Relaxed structures from a DFT study of N2H4 adsorbed on Rh(111) precovered with 1.9 acac per nm²

They can include metastable forms and reference structures, such as a clean host or a free molecule. Learned potentials proposed many of the starting structures, and made any amorphous part.

A slab (C15H25N2O6Rh100), relaxed in rev-vdW-DF2 with the first 50 atoms held:
148
Lattice="13.4753 0 0 -6.7377 11.67 0 0 0 25" pbc="T T F"
Rh 0 1.556 6
Rh 2.695 1.556 6
Rh 5.39 1.556 6
Rh 8.085 1.556 6
Rh 10.78 1.556 6
Rh -1.347 3.89 6
Rh 1.348 3.89 6
Rh 4.043 3.89 6
Rh 6.738 3.89 6
Rh 9.433 3.89 6
Rh -2.695 6.224 6
Rh 0 6.224 6
Rh 2.695 6.224 6
Rh 5.39 6.224 6
Rh 8.085 6.224 6
Rh -4.043 8.558 6
Rh -1.347 8.558 6
Rh 1.348 8.558 6
Rh 4.043 8.558 6
Rh 6.738 8.558 6
Rh -5.39 10.892 6
Rh -2.695 10.892 6
Rh 0 10.892 6
Rh 2.695 10.892 6
Rh 5.39 10.892 6
Rh 1.348 0.778 8.2
Rh 4.043 0.778 8.2
Rh 6.738 0.778 8.2
Rh 9.433 0.778 8.2
Rh 12.128 0.778 8.2
Rh 0 3.112 8.2
Rh 2.695 3.112 8.2
Rh 5.39 3.112 8.2
Rh 8.085 3.112 8.2
Rh 10.78 3.112 8.2
Rh -1.347 5.446 8.2
Rh 1.348 5.446 8.2
Rh 4.043 5.446 8.2
Rh 6.738 5.446 8.2
Rh 9.433 5.446 8.2
Rh -2.695 7.78 8.2
Rh 0 7.78 8.2
Rh 2.695 7.78 8.2
Rh 5.39 7.78 8.2
Rh 8.085 7.78 8.2
Rh -4.043 10.114 8.2
Rh -1.347 10.114 8.2
Rh 1.348 10.114 8.2
Rh 4.043 10.114 8.2
Rh 6.738 10.114 8.2
Rh -2.696 4.67 10.345
Rh 5.389 4.673 10.347
Rh 0.004 0.009 10.377
Rh 5.393 0.002 10.362
Rh 1.341 2.318 10.377
Rh 6.741 2.331 10.352
Rh 9.419 2.306 10.418
Rh 12.124 2.319 10.352
Rh 4.054 2.351 10.43
Rh 2.667 4.649 10.381
Rh -0.019 4.653 10.387
Rh 8.102 4.663 10.37
Rh -4.026 7.003 10.371
Rh -1.346 7.027 10.364
Rh 1.35 6.984 10.407
Rh 4.036 6.998 10.357
Rh 6.74 7.024 10.363
Rh -2.693 9.348 10.366
Rh 0.001 9.326 10.364
Rh 2.72 9.318 10.388
Rh 5.383 9.335 10.375
Rh 8.07 9.332 10.377
Rh -4.019 11.658 10.384
Rh 1.353 11.659 10.354
Rh 4.045 11.666 10.352
Rh 2.706 1.541 12.514
Rh -1.407 3.902 12.475
Rh 6.752 3.923 12.502
Rh 5.409 6.215 12.527
Rh 8.084 6.23 12.511
Rh -4.068 8.565 12.5
Rh 1.365 8.575 12.513
Rh -5.388 10.894 12.518
Rh 0.024 10.887 12.547
Rh 2.712 10.897 12.523
Rh 5.382 10.894 12.509
Rh 10.767 1.538 12.64
Rh 5.393 1.645 12.563
Rh 8.057 1.554 12.602
Rh 1.282 3.871 12.578
Rh 4.015 3.918 12.6
Rh 9.414 3.921 12.551
Rh 2.635 6.196 12.554
Rh -2.702 6.257 12.579
Rh -0.027 6.252 12.566
Rh -1.339 8.608 12.559
Rh 6.739 8.555 12.602
Rh 0.001 1.521 12.7
Rh 4.043 8.542 12.748
Rh -2.688 10.898 12.743
O 6.621 1.254 14.278
O 3.582 5.271 14.254
O 11.226 3.628 14.38
C 4.667 6.116 14.476
C -0.331 11.564 14.495
C 11.279 2.286 14.605
O 0.66 3.641 14.583
N -0.627 6.099 14.585
N -2.079 6.244 14.597
O 6.378 8.585 14.637
O -1.555 8.872 14.631
C -0.847 1.686 14.696
C 4.201 7.522 14.658
C -1.787 11.273 14.674
C 0.446 2.336 14.754
C -2.318 9.952 14.821
H -0.349 5.135 14.88
C 5.079 8.635 14.866
H -2.275 7.186 14.983
H 4.378 0.417 15.139
H 2.53 1.866 15.06
H -2.493 5.445 15.099
H 3.21 7.605 15.126
H 12.628 0.699 15.165
H 5.96 4.539 15.196
H -0.212 6.825 15.18
H -4.176 8.892 15.174
H 1.667 11.169 15.202
H 9.252 2.173 15.346
H 4.97 10.727 15.32
H 1.398 0.543 15.525
C 1.548 1.629 15.509
C 5.658 5.56 15.477
H 6.549 6.2 15.533
C 0.629 10.97 15.506
C 10.258 1.827 15.627
C -3.57 9.698 15.623
H 0.477 9.885 15.584
H 10.243 0.735 15.723
C 4.62 9.774 15.738
H -4.2 10.591 15.703
H 3.527 9.803 15.836
H 1.561 2.011 16.546
H 5.18 5.518 16.475
H 0.455 11.435 16.495
H 10.518 2.26 16.612
H -3.276 9.381 16.641
H 5.073 9.653 16.738

A slab (C15H25N2O6Rh100), relaxed in rev-vdW-DF2 with the first 50 atoms held:
148
Lattice="13.4753 0 0 -6.7377 11.67 0 0 0 25" pbc="T T F"
Rh 0 1.556 6
Rh 2.695 1.556 6
Rh 5.39 1.556 6
Rh 8.085 1.556 6
Rh 10.78 1.556 6
Rh -1.347 3.89 6
Rh 1.348 3.89 6
Rh 4.043 3.89 6
Rh 6.738 3.89 6
Rh 9.433 3.89 6
Rh -2.695 6.224 6
Rh 0 6.224 6
Rh 2.695 6.224 6
Rh 5.39 6.224 6
Rh 8.085 6.224 6
Rh -4.043 8.558 6
Rh -1.347 8.558 6
Rh 1.348 8.558 6
Rh 4.043 8.558 6
Rh 6.738 8.558 6
Rh -5.39 10.892 6
Rh -2.695 10.892 6
Rh 0 10.892 6
Rh 2.695 10.892 6
Rh 5.39 10.892 6
Rh 1.348 0.778 8.2
Rh 4.043 0.778 8.2
Rh 6.738 0.778 8.2
Rh 9.433 0.778 8.2
Rh 12.128 0.778 8.2
Rh 0 3.112 8.2
Rh 2.695 3.112 8.2
Rh 5.39 3.112 8.2
Rh 8.085 3.112 8.2
Rh 10.78 3.112 8.2
Rh -1.347 5.446 8.2
Rh 1.348 5.446 8.2
Rh 4.043 5.446 8.2
Rh 6.738 5.446 8.2
Rh 9.433 5.446 8.2
Rh -2.695 7.78 8.2
Rh 0 7.78 8.2
Rh 2.695 7.78 8.2
Rh 5.39 7.78 8.2
Rh 8.085 7.78 8.2
Rh -4.043 10.114 8.2
Rh -1.347 10.114 8.2
Rh 1.348 10.114 8.2
Rh 4.043 10.114 8.2
Rh 6.738 10.114 8.2
Rh 0.006 0.004 10.349
Rh 2.697 4.675 10.349
Rh -0.004 9.333 10.335
Rh 4.048 11.667 10.329
Rh 2.699 0.002 10.355
Rh 1.357 2.333 10.365
Rh 4.046 2.325 10.366
Rh 6.729 2.319 10.363
Rh 9.437 2.344 10.396
Rh 12.115 2.334 10.384
Rh 8.054 4.649 10.379
Rh 0.001 4.682 10.398
Rh 5.376 4.662 10.385
Rh 10.769 4.676 10.389
Rh -1.35 6.997 10.361
Rh 1.339 7.022 10.385
Rh 4.04 7.026 10.37
Rh 6.749 7.005 10.39
Rh 9.433 6.987 10.395
Rh -2.699 9.339 10.351
Rh 2.701 9.345 10.389
Rh 5.396 9.333 10.365
Rh 8.075 9.326 10.386
Rh -1.335 11.667 10.402
Rh 1.34 11.662 10.365
Rh 8.085 1.543 12.484
Rh 0.028 1.565 12.512
Rh -1.35 3.845 12.515
Rh 1.346 3.917 12.531
Rh 3.998 3.953 12.536
Rh 2.669 6.249 12.505
Rh 5.372 6.234 12.489
Rh -4.043 8.574 12.516
Rh 1.363 8.575 12.535
Rh -5.374 10.917 12.526
Rh -2.719 10.881 12.51
Rh 2.71 10.929 12.511
Rh 5.443 10.89 12.548
Rh 10.814 1.512 12.621
Rh 6.663 3.856 12.563
Rh 9.409 3.884 12.599
Rh -2.674 6.231 12.583
Rh 8.079 6.201 12.588
Rh -1.389 8.554 12.561
Rh 6.754 8.558 12.619
Rh -0.022 10.832 12.59
Rh 5.409 1.504 12.669
Rh 2.699 1.569 12.661
Rh -0.024 6.233 12.74
Rh 4.071 8.569 12.702
O 10.307 0.136 14.276
O 0.493 9.495 14.286
O 3.311 3.664 14.449
C -0.584 8.627 14.495
C 4.645 10.935 14.486
C 3.331 2.332 14.638
O 6.307 3.488 14.606
N 9.124 4.448 14.627
N 8.248 5.625 14.62
O 6.32 8.421 14.642
C 4.156 9.529 14.64
C 4.643 1.65 14.683
C 5.985 2.2 14.742
O -2.274 6.152 14.656
C -0.098 7.223 14.665
C -0.945 6.076 14.816
C 5.005 8.38 14.814
H 8.031 1.486 14.969
H 10.052 4.779 14.967
H 7.329 5.327 14.977
H 4.574 0.645 15.112
H 0.905 7.141 15.106
H 3.144 9.451 15.064
H 8.692 3.717 15.204
H -0.889 3.954 15.22
H 4.856 6.243 15.169
H 8.651 6.363 15.211
H -1.943 10.141 15.233
H 12.691 0.802 15.251
C 7.038 1.367 15.447
H 1.298 2.23 15.36
H 6.806 0.293 15.455
C -1.572 9.146 15.521
C 5.632 11.452 15.511
H 2.24 0.738 15.647
C 2.289 1.836 15.625
H 0.632 4.807 15.611
C -0.463 4.892 15.62
H 3.402 7.162 15.642
C 4.499 7.194 15.602
H -2.427 8.463 15.607
H 6.511 10.795 15.562
H 7.122 1.725 16.491
H -1.069 9.225 16.504
H 5.144 11.479 16.504
H 2.553 2.202 16.636
H 4.892 7.267 16.633
H -0.807 5.007 16.665

A slab (C15H25N2O6Rh100), relaxed in rev-vdW-DF2 with the first 50 atoms held:
148
Lattice="13.4753 0 0 -6.7377 11.67 0 0 0 25" pbc="T T F"
Rh 0 1.556 6
Rh 2.695 1.556 6
Rh 5.39 1.556 6
Rh 8.085 1.556 6
Rh 10.78 1.556 6
Rh -1.347 3.89 6
Rh 1.348 3.89 6
Rh 4.043 3.89 6
Rh 6.738 3.89 6
Rh 9.433 3.89 6
Rh -2.695 6.224 6
Rh 0 6.224 6
Rh 2.695 6.224 6
Rh 5.39 6.224 6
Rh 8.085 6.224 6
Rh -4.043 8.558 6
Rh -1.347 8.558 6
Rh 1.348 8.558 6
Rh 4.043 8.558 6
Rh 6.738 8.558 6
Rh -5.39 10.892 6
Rh -2.695 10.892 6
Rh 0 10.892 6
Rh 2.695 10.892 6
Rh 5.39 10.892 6
Rh 1.348 0.778 8.2
Rh 4.043 0.778 8.2
Rh 6.738 0.778 8.2
Rh 9.433 0.778 8.2
Rh 12.128 0.778 8.2
Rh 0 3.112 8.2
Rh 2.695 3.112 8.2
Rh 5.39 3.112 8.2
Rh 8.085 3.112 8.2
Rh 10.78 3.112 8.2
Rh -1.347 5.446 8.2
Rh 1.348 5.446 8.2
Rh 4.043 5.446 8.2
Rh 6.738 5.446 8.2
Rh 9.433 5.446 8.2
Rh -2.695 7.78 8.2
Rh 0 7.78 8.2
Rh 2.695 7.78 8.2
Rh 5.39 7.78 8.2
Rh 8.085 7.78 8.2
Rh -4.043 10.114 8.2
Rh -1.347 10.114 8.2
Rh 1.348 10.114 8.2
Rh 4.043 10.114 8.2
Rh 6.738 10.114 8.2
Rh 10.777 4.667 10.345
Rh -5.39 9.334 10.345
Rh 2.692 9.327 10.348
Rh 5.39 9.341 10.35
Rh 1.349 11.666 10.349
Rh 0.007 0.014 10.376
Rh 5.393 -0.001 10.36
Rh 10.784 0.002 10.351
Rh 1.345 2.32 10.378
Rh 4.057 2.326 10.406
Rh 6.741 2.343 10.37
Rh 9.417 2.309 10.413
Rh 12.126 2.322 10.351
Rh 2.675 4.646 10.41
Rh -0.015 4.652 10.389
Rh 5.384 4.67 10.393
Rh 8.092 4.654 10.391
Rh -4.03 6.996 10.37
Rh -1.35 7.027 10.362
Rh 1.331 6.984 10.377
Rh 4.041 6.987 10.373
Rh 6.73 6.996 10.371
Rh -2.692 9.347 10.367
Rh -0.012 9.328 10.358
Rh -4.019 11.657 10.388
Rh 2.704 1.533 12.511
Rh 5.396 1.606 12.546
Rh -1.393 3.905 12.475
Rh 9.436 3.918 12.548
Rh 2.678 6.263 12.522
Rh 8.098 6.273 12.504
Rh -4.083 8.574 12.505
Rh 1.374 8.577 12.511
Rh 4.041 8.578 12.52
Rh 6.728 8.582 12.521
Rh -5.398 10.88 12.523
Rh 0.03 10.874 12.538
Rh 2.717 10.888 12.515
Rh 5.389 10.872 12.52
Rh 8.064 1.546 12.594
Rh 10.767 1.534 12.622
Rh 1.304 3.89 12.594
Rh 4.014 3.885 12.578
Rh 6.749 3.931 12.572
Rh -2.693 6.262 12.573
Rh -0.006 6.255 12.568
Rh -1.337 8.604 12.558
Rh -0.001 1.524 12.692
Rh 5.382 6.261 12.656
Rh -2.688 10.89 12.751
O 6.64 1.237 14.254
O 11.163 3.611 14.364
C -0.312 11.553 14.486
C 11.229 2.266 14.591
O 0.606 3.62 14.586
N -0.617 6.098 14.583
N -2.071 6.239 14.593
O -1.555 8.867 14.636
C -0.899 1.662 14.679
C 0.398 2.306 14.739
O 3.979 3.981 14.7
O 6.837 4.19 14.671
C -1.769 11.273 14.674
C 5.258 6.015 14.821
C -2.303 9.955 14.832
H -0.347 5.131 14.875
C 4.056 5.213 15.006
C 6.574 5.407 14.954
H -2.268 7.178 14.984
H 4.406 0.424 15.138
H 12.559 0.66 15.122
H 2.484 1.862 15.076
H -2.476 5.432 15.091
H -0.207 6.824 15.182
H -4.16 8.92 15.21
H 1.687 11.109 15.181
H 9.197 2.114 15.324
H 8.626 5.969 15.276
H 5.187 7.018 15.253
H 1.36 0.509 15.477
C 1.498 1.597 15.495
C 0.645 10.956 15.497
C 10.209 1.786 15.602
H 2.014 5.236 15.649
H 2.784 6.879 15.571
H 0.46 9.879 15.602
H 10.222 0.691 15.687
C 7.634 6.191 15.696
H 7.45 7.273 15.669
C -3.54 9.715 15.661
C 2.93 5.816 15.815
H -4.153 10.617 15.762
H 1.487 1.948 16.544
H 0.496 11.451 16.476
H 10.458 2.216 16.592
H 7.623 5.851 16.748
H -3.227 9.384 16.668
H 3.205 5.749 16.884
